Relaxed structures from a DFT study of Au on Si's site at the 30° Shockley partial in Si (Fd-3m)

They can include metastable forms and reference structures, such as a clean host or a free molecule. Learned potentials proposed many of the starting structures, and made any amorphous part.

The defect in the dipole's cell (AuSi575, charge -1), relaxed in r2SCAN:
576
Lattice="20.5541 -18.8822 0.9265 19.5229 18.8822 -0.7957 0 0 15.3992" pbc="T T T"
Si 11.984 6.642 -0.264
Si 11.992 9.019 -0.308
Si 27.564 9.834 -0.271
Si 25.382 6.677 -0.173
Si 25.36 9.026 -0.185
Si 14.234 9.796 -0.196
Si 14.259 12.161 -0.177
Si 16.555 3.528 -0.079
Si 23.231 3.53 -0.063
Si 16.502 5.883 -0.147
Si 23.174 5.884 -0.121
Si 18.727 6.664 -0.119
Si 18.707 9.021 -0.138
Si 20.93 9.806 -0.135
Si 20.938 12.163 -0.11
Si 16.497 12.949 -0.12
Si 23.157 12.952 -0.136
Si 16.554 15.31 -0.055
Si 23.192 15.308 -0.073
Si 21.025 2.739 -0.038
Si 18.794 16.104 -0.027
Si 12.385 -0.411 0.142
Si 18.931 -0.399 0.088
Si 14.559 0.387 0.073
Si 21.139 0.386 0.071
Si 12.426 -2.778 0.265
Si 25.763 -2.753 0.274
Si 28.086 -6.673 0.418
Si 10.288 -6.032 0.43
Si 10.286 -3.724 0.433
Si 8.046 -6.718 0.55
Si 30.327 -5.868 0.534
Si 30.331 -3.49 0.488
Si 5.875 -2.769 0.664
Si 32.593 -2.731 0.824
Si 5.952 -0.389 0.841
Si 3.787 0.41 0.929
Si 39.52 -0.406 1.039
Si 37.317 0.393 1.073
Si 32.786 -0.379 1.229
Si 4.058 2.764 1.155
Si 6.327 3.529 1.24
Si 6.372 5.892 1.319
Si 33.095 3.595 1.404
Si 33.12 5.938 1.459
Si 8.623 6.642 1.523
Si 30.882 2.876 1.625
Si 28.686 6.744 1.611
Si 28.679 9.076 1.632
Si 10.878 9.825 1.594
Si 9.188 -0.622 1.714
Si 10.951 2.692 1.683
Si 13.137 5.873 1.687
Si 26.498 5.905 1.745
Si 15.359 9.019 1.741
Si 24.251 9.805 1.749
Si 13.176 3.511 1.767
Si 26.539 3.551 1.802
Si 19.845 5.878 1.815
Si 15.37 6.659 1.764
Si 22.061 6.664 1.805
Si 22.037 9.017 1.787
Si 17.589 9.805 1.783
Si 17.605 12.165 1.807
Si 24.252 12.153 1.771
Si 19.834 12.952 1.823
Si 17.686 2.74 1.869
Si 24.345 2.746 1.869
Si 19.902 3.523 1.876
Si 19.884 15.31 1.89
Si 22.109 16.109 1.874
Si 15.608 -0.401 2.046
Si 22.267 -0.402 2.005
Si 28.809 -0.386 2.005
Si 11.25 0.366 2.038
Si 17.816 0.388 2.012
Si 24.463 0.391 1.984
Si 17.936 -16.122 2.067
Si 20.168 -15.326 2.06
Si 20.226 -12.968 2.139
Si 20.183 -3.538 2.121
Si 15.732 -2.755 2.131
Si 22.4 -2.756 2.133
Si 15.809 -12.165 2.189
Si 22.458 -12.183 2.162
Si 15.816 -9.814 2.22
Si 22.481 -9.823 2.196
Si 18.032 -9.03 2.188
Si 24.714 -9.045 2.248
Si 18.015 -6.677 2.179
Si 24.708 -6.682 2.232
Si 13.572 -5.905 2.239
Si 20.233 -5.893 2.174
Si 13.532 -3.552 2.191
Si 26.904 -3.533 2.241
Si 11.385 -9.062 2.339
Si 26.939 -5.897 2.315
Si 9.17 -2.881 2.324
Si 29.128 -2.715 2.331
Si 30.874 0.615 2.253
Si 29.199 -9.859 2.411
Si 11.376 -6.724 2.365
Si 31.454 -6.679 2.485
Si 6.939 -5.947 2.493
Si 6.959 -3.61 2.539
Si 33.7 -5.913 2.661
Si 33.743 -3.547 2.729
Si 7.256 0.368 2.691
Si 36.01 -2.778 2.806
Si 2.708 -0.404 2.841
Si 0.515 0.399 2.882
Si 36.278 -0.42 3.007
Si 34.11 0.38 3.072
Si 7.474 2.707 3.148
Si 34.185 2.761 3.28
Si 32.023 6.715 3.408
Si 9.746 3.43 3.538
Si 29.788 3.721 3.527
Si 9.752 5.821 3.482
Si 29.78 6.033 3.534
Si 11.994 9.019 3.544
Si 11.989 6.64 3.586
Si 27.574 9.832 3.58
Si 14.322 2.732 3.734
Si 27.651 2.773 3.726
Si 16.498 5.875 3.705
Si 23.18 5.885 3.73
Si 18.723 6.661 3.732
Si 25.388 6.683 3.676
Si 18.707 9.019 3.711
Si 25.364 9.033 3.664
Si 14.233 9.806 3.652
Si 20.929 9.807 3.715
Si 14.254 12.175 3.672
Si 20.943 12.165 3.738
Si 16.496 12.95 3.735
Si 23.164 12.956 3.711
Si 21.029 2.741 3.814
Si 16.549 3.519 3.774
Si 23.234 3.53 3.791
Si 16.548 15.31 3.805
Si 23.212 15.313 3.772
Si 18.788 16.105 3.829
Si 18.962 -0.397 3.936
Si 21.165 0.388 3.927
Si 27.702 0.405 3.901
Si 21.262 -16.116 3.978
Si 16.87 -15.319 4.024
Si 23.507 -15.322 4.011
Si 19.064 -2.751 4.037
Si 12.234 -0.429 4.048
Si 25.531 -0.398 3.95
Si 14.449 0.384 3.955
Si 16.908 -12.961 4.096
Si 23.568 -12.963 4.09
Si 19.128 -12.175 4.075
Si 19.142 -9.818 4.109
Si 21.366 -9.035 4.118
Si 21.352 -6.678 4.108
Si 16.905 -5.893 4.106
Si 23.578 -5.899 4.141
Si 16.855 -3.54 4.056
Si 23.531 -3.542 4.082
Si 12.419 -2.774 4.122
Si 25.751 -2.747 4.129
Si 25.812 -12.189 4.161
Si 12.505 -9.834 4.234
Si 25.841 -9.822 4.187
Si 14.711 -9.03 4.156
Si 14.694 -6.68 4.152
Si 28.083 -9.043 4.307
Si 28.094 -6.663 4.265
Si 10.245 -5.91 4.287
Si 10.227 -3.549 4.296
Si 30.346 -3.455 4.313
Si 8.04 -6.708 4.403
Si 30.333 -5.845 4.366
Si 5.914 -2.784 4.505
Si 6.126 -0.424 4.627
Si 32.634 -2.736 4.651
Si 3.917 0.394 4.73
Si 30.939 0.619 4.716
Si 39.499 -0.408 4.931
Si 32.996 -0.4 4.983
Si 37.312 0.395 4.982
Si 4.074 2.757 4.994
Si 6.34 3.52 5.073
Si 33.132 3.615 5.232
Si 6.381 5.888 5.16
Si 33.135 5.953 5.309
Si 30.929 2.878 5.357
Si 8.628 6.643 5.367
Si 10.875 9.839 5.439
Si 10.923 2.679 5.547
Si 13.128 5.862 5.541
Si 28.69 6.744 5.492
Si 28.681 9.077 5.493
Si 13.161 3.496 5.622
Si 26.498 5.908 5.597
Si 15.364 6.652 5.612
Si 15.358 9.014 5.585
Si 22.036 9.018 5.637
Si 17.59 9.8 5.632
Si 24.249 9.805 5.598
Si 24.246 12.153 5.625
Si 29.009 -0.344 5.745
Si 17.689 2.741 5.718
Si 24.351 2.747 5.724
Si 19.904 3.525 5.727
Si 26.545 3.554 5.651
Si 19.846 5.88 5.664
Si 22.061 6.665 5.653
Si 17.611 12.16 5.655
Si 19.839 12.951 5.671
Si 19.893 15.309 5.734
Si 22.12 16.11 5.716
Si 17.84 0.39 5.843
Si 17.948 -16.117 5.934
Si 20.175 -15.318 5.921
Si 15.642 -0.401 5.856
Si 22.268 -0.399 5.882
Si 24.467 0.393 5.876
Si 20.231 -12.96 5.994
Si 15.822 -12.154 6.037
Si 22.461 -12.173 6.015
Si 22.486 -9.813 6.047
Si 18.038 -9.025 6.04
Si 18.018 -6.672 6.034
Si 20.235 -5.89 6.028
Si 13.539 -3.555 6.04
Si 20.186 -3.535 5.976
Si 15.737 -2.755 5.974
Si 22.403 -2.753 5.99
Si 11.093 0.348 5.988
Si 15.822 -9.805 6.072
Si 24.72 -9.032 6.1
Si 24.72 -6.668 6.081
Si 13.578 -5.907 6.081
Si 26.93 -3.507 6.086
Si 11.387 -9.063 6.164
Si 11.38 -6.727 6.166
Si 26.955 -5.877 6.161
Si 29.166 -2.684 6.164
Si 29.201 -9.856 6.259
Si 31.447 -6.659 6.332
Si 6.93 -5.943 6.348
Si 9.143 -2.869 6.301
Si 6.939 -3.609 6.418
Si 33.695 -5.905 6.516
Si 33.737 -3.536 6.593
Si 2.778 -0.403 6.643
Si 7.088 0.396 6.644
Si 36 -2.769 6.664
Si 0.587 0.399 6.701
Si 36.186 -0.404 6.892
Si 9.141 -0.617 6.957
Si 33.995 0.423 6.972
Si 7.444 2.724 7.018
Si 34.16 2.787 7.142
Si 9.743 5.826 7.335
Si 32.029 6.724 7.259
Si 9.73 3.439 7.393
Si 29.849 3.587 7.351
Si 29.821 5.939 7.367
Si 11.983 6.645 7.434
Si 11.991 9.024 7.39
Si 27.56 9.846 7.421
Si 25.382 6.68 7.525
Si 25.36 9.029 7.511
Si 14.234 9.797 7.495
Si 14.261 12.161 7.512
Si 14.334 2.733 7.58
Si 27.671 2.782 7.568
Si 16.554 3.528 7.622
Si 23.234 3.529 7.641
Si 16.502 5.884 7.554
Si 23.176 5.883 7.58
Si 18.726 6.665 7.582
Si 18.707 9.022 7.563
Si 20.929 9.807 7.566
Si 20.937 12.164 7.591
Si 16.5 12.947 7.578
Si 23.155 12.953 7.565
Si 16.56 15.306 7.647
Si 23.19 15.309 7.628
Si 27.904 0.439 7.705
Si 21.028 2.74 7.664
Si 18.8 16.105 7.673
Si 21.28 -16.115 7.828
Si 12.382 -0.411 7.842
Si 18.939 -0.397 7.8
Si 25.684 -0.383 7.775
Si 14.556 0.387 7.774
Si 21.151 0.387 7.793
Si 16.86 -15.316 7.88
Si 23.521 -15.323 7.855
Si 16.907 -12.958 7.95
Si 23.576 -12.963 7.935
Si 19.129 -12.172 7.928
Si 16.85 -3.535 7.909
Si 23.553 -3.528 7.931
Si 19.06 -2.75 7.89
Si 25.819 -12.193 8.006
Si 19.147 -9.814 7.96
Si 25.845 -9.823 8.035
Si 14.708 -9.029 8.008
Si 21.371 -9.029 7.969
Si 14.686 -6.68 8.005
Si 21.363 -6.67 7.958
Si 16.898 -5.889 7.958
Si 23.591 -5.887 7.991
Si 12.425 -2.777 7.964
Si 25.783 -2.737 7.98
Si 12.494 -9.813 8.085
Si 28.094 -6.658 8.116
Si 10.288 -6.03 8.128
Si 10.285 -3.723 8.131
Si 28.084 -9.041 8.156
Si 8.043 -6.709 8.245
Si 30.329 -5.832 8.22
Si 30.337 -3.438 8.172
Si 5.874 -2.767 8.366
Si 32.614 -2.719 8.514
Si 5.948 -0.388 8.543
Si 3.782 0.411 8.631
Si 39.559 -0.409 8.746
Si 37.373 0.395 8.788
Si 32.892 -0.376 8.888
Si 4.057 2.765 8.856
Si 6.327 3.529 8.94
Si 6.372 5.893 9.019
Si 33.118 3.621 9.11
Si 33.138 5.956 9.165
Si 8.623 6.644 9.221
Si 30.905 2.92 9.305
Si 28.688 6.756 9.285
Si 28.679 9.084 9.314
Si 10.873 9.838 9.288
Si 9.184 -0.621 9.413
Si 10.949 2.692 9.381
Si 13.136 5.875 9.385
Si 26.505 5.908 9.436
Si 15.356 9.025 9.438
Si 24.252 9.805 9.448
Si 13.175 3.513 9.466
Si 26.554 3.555 9.499
Si 19.846 5.879 9.515
Si 15.368 6.663 9.463
Si 22.062 6.665 9.505
Si 22.038 9.018 9.487
Si 17.588 9.806 9.484
Si 17.604 12.166 9.509
Si 24.252 12.153 9.471
Si 19.833 12.953 9.525
Si 17.686 2.742 9.57
Si 24.364 2.747 9.564
Si 19.903 3.525 9.577
Si 19.883 15.31 9.594
Si 22.109 16.108 9.577
Si 15.606 -0.4 9.747
Si 22.327 -0.393 9.712
Si 28.957 -0.33 9.717
Si 11.246 0.367 9.738
Si 17.813 0.39 9.714
Si 24.551 0.396 9.7
Si 17.95 -16.118 9.783
Si 20.177 -15.32 9.768
Si 20.233 -12.963 9.843
Si 20.196 -3.53 9.822
Si 15.732 -2.754 9.831
Si 22.417 -2.747 9.836
Si 22.464 -12.177 9.864
Si 15.823 -12.15 9.891
Si 15.825 -9.802 9.922
Si 22.487 -9.816 9.897
Si 18.04 -9.021 9.888
Si 24.721 -9.035 9.949
Si 18.023 -6.668 9.88
Si 24.721 -6.67 9.932
Si 13.573 -5.902 9.938
Si 20.242 -5.885 9.874
Si 13.532 -3.55 9.891
Si 26.941 -3.51 9.944
Si 31.047 0.679 9.891
Si 11.386 -9.058 10.038
Si 26.954 -5.879 10.015
Si 9.169 -2.881 10.023
Si 29.169 -2.676 10.046
Si 29.199 -9.856 10.109
Si 11.376 -6.721 10.064
Si 31.445 -6.661 10.181
Si 6.94 -5.949 10.194
Si 6.959 -3.611 10.24
Si 33.702 -5.925 10.35
Si 33.752 -3.57 10.414
Si 7.253 0.367 10.392
Si 36.014 -2.781 10.503
Si 2.711 -0.405 10.551
Si 0.519 0.396 10.599
Si 36.311 -0.428 10.704
Si 34.141 0.346 10.772
Si 7.474 2.707 10.848
Si 34.158 2.732 10.993
Si 32.022 6.725 11.107
Si 9.746 3.43 11.237
Si 29.779 3.774 11.203
Si 9.751 5.821 11.181
Si 29.773 6.068 11.211
Si 11.991 9.024 11.24
Si 11.987 6.644 11.283
Si 27.579 9.822 11.277
Si 14.321 2.734 11.432
Si 27.665 2.793 11.421
Si 16.497 5.88 11.404
Si 23.186 5.884 11.426
Si 18.723 6.663 11.431
Si 25.394 6.681 11.372
Si 18.706 9.021 11.411
Si 25.367 9.03 11.362
Si 14.23 9.808 11.352
Si 20.93 9.807 11.415
Si 14.248 12.176 11.374
Si 20.943 12.165 11.439
Si 16.491 12.95 11.437
Si 23.165 12.953 11.412
Si 21.036 2.742 11.51
Si 16.548 3.522 11.473
Si 23.244 3.529 11.485
Si 16.541 15.309 11.508
Si 23.213 15.311 11.473
Si 18.781 16.103 11.532
Si 18.972 -0.395 11.629
Si 21.179 0.389 11.615
Si 21.264 -16.118 11.685
Si 16.845 -15.329 11.73
Si 23.508 -15.324 11.715
Si 19.067 -2.749 11.734
Si 12.231 -0.429 11.747
Si 25.666 -0.377 11.671
Si 14.445 0.385 11.653
Si 27.886 0.444 11.67
Si 16.903 -12.968 11.799
Si 23.568 -12.965 11.792
Si 19.124 -12.177 11.777
Si 19.143 -9.818 11.81
Si 21.368 -9.032 11.818
Si 21.36 -6.672 11.807
Si 16.907 -5.89 11.805
Si 23.588 -5.89 11.841
Si 16.857 -3.538 11.755
Si 23.555 -3.528 11.781
Si 12.418 -2.774 11.822
Si 25.785 -2.737 11.835
Si 25.811 -12.192 11.861
Si 12.509 -9.829 11.933
Si 25.839 -9.826 11.887
Si 14.713 -9.024 11.856
Si 14.696 -6.676 11.851
Si 28.079 -9.049 12.007
Si 28.09 -6.672 11.967
Si 10.245 -5.911 11.987
Si 10.226 -3.55 11.995
Si 30.344 -3.466 12.039
Si 8.043 -6.717 12.101
Si 30.322 -5.85 12.075
Si 5.916 -2.788 12.208
Si 32.643 -2.813 12.345
Si 6.128 -0.427 12.33
Au 30.81 0.588 12.345
Si 3.919 0.392 12.437
Si 32.903 -0.5 12.574
Si 39.483 -0.41 12.645
Si 37.288 0.386 12.698
Si 4.076 2.755 12.695
Si 6.34 3.518 12.774
Si 33.044 3.577 12.925
Si 6.38 5.885 12.86
Si 33.115 5.922 13.005
Si 30.806 2.893 13.053
Si 8.627 6.64 13.068
Si 10.873 9.831 13.14
Si 10.923 2.679 13.246
Si 13.127 5.864 13.239
Si 28.694 6.734 13.195
Si 28.683 9.067 13.197
Si 13.161 3.498 13.32
Si 26.546 3.557 13.346
Si 26.499 5.908 13.297
Si 15.362 6.655 13.312
Si 22.064 6.664 13.349
Si 15.355 9.018 13.287
Si 22.037 9.017 13.335
Si 17.588 9.801 13.333
Si 24.252 9.801 13.297
Si 24.248 12.149 13.325
Si 17.69 2.742 13.415
Si 24.354 2.748 13.421
Si 19.906 3.525 13.422
Si 19.848 5.88 13.362
Si 17.608 12.16 13.355
Si 19.838 12.95 13.371
Si 19.89 15.308 13.435
Si 22.118 16.108 13.417
Si 17.838 0.391 13.532
Si 24.482 0.393 13.55
Si 17.933 -16.125 13.634
Si 20.163 -15.324 13.622
Si 15.64 -0.401 13.551
Si 22.278 -0.4 13.564
Si 20.224 -12.967 13.695
Si 15.802 -12.166 13.733
Si 22.454 -12.179 13.716
Si 22.48 -9.821 13.747
Si 18.032 -9.03 13.739
Si 18.016 -6.675 13.732
Si 20.235 -5.892 13.725
Si 13.538 -3.555 13.739
Si 20.187 -3.536 13.672
Si 15.737 -2.755 13.672
Si 22.406 -2.753 13.683
Si 29.076 -0.381 13.659
Si 11.094 0.348 13.688
Si 15.815 -9.814 13.77
Si 24.713 -9.043 13.799
Si 24.713 -6.681 13.782
Si 13.577 -5.907 13.781
Si 26.93 -3.533 13.791
Si 11.386 -9.065 13.864
Si 11.379 -6.728 13.866
Si 26.944 -5.896 13.862
Si 29.163 -2.724 13.917
Si 29.199 -9.861 13.959
Si 31.441 -6.673 14.034
Si 6.934 -5.952 14.049
Si 9.145 -2.871 14.002
Si 6.942 -3.616 14.119
Si 33.688 -5.92 14.228
Si 33.729 -3.558 14.304
Si 2.772 -0.405 14.348
Si 7.093 0.395 14.344
Si 35.981 -2.772 14.364
Si 0.578 0.395 14.406
Si 36.081 -0.401 14.58
Si 33.833 0.393 14.629
Si 9.144 -0.619 14.658
Si 7.446 2.724 14.718
Si 34.104 2.753 14.821
Si 9.744 5.825 15.035
Si 32.017 6.712 14.954
Si 9.732 3.438 15.094
Si 29.819 3.587 15.068
Si 29.807 5.933 15.094
Si 14.335 2.733 15.279
Si 27.645 2.772 15.276
Si 27.796 0.417 15.426
Si 21.276 -16.118 15.525
Si 25.605 -0.4 15.485
Si 16.817 -15.337 15.57
Si 23.518 -15.326 15.554
Si 16.886 -12.975 15.644
Si 23.573 -12.967 15.634
Si 19.112 -12.184 15.625
Si 16.848 -3.538 15.606
Si 23.538 -3.54 15.628
Si 19.057 -2.752 15.585
Si 25.816 -12.198 15.705
Si 19.137 -9.825 15.659
Si 25.84 -9.83 15.734
Si 14.703 -9.034 15.706
Si 21.362 -9.039 15.668
Si 14.684 -6.684 15.704
Si 21.353 -6.68 15.657
Si 16.895 -5.892 15.655
Si 23.58 -5.899 15.689
Si 12.49 -9.822 15.784
Si 28.079 -9.051 15.857
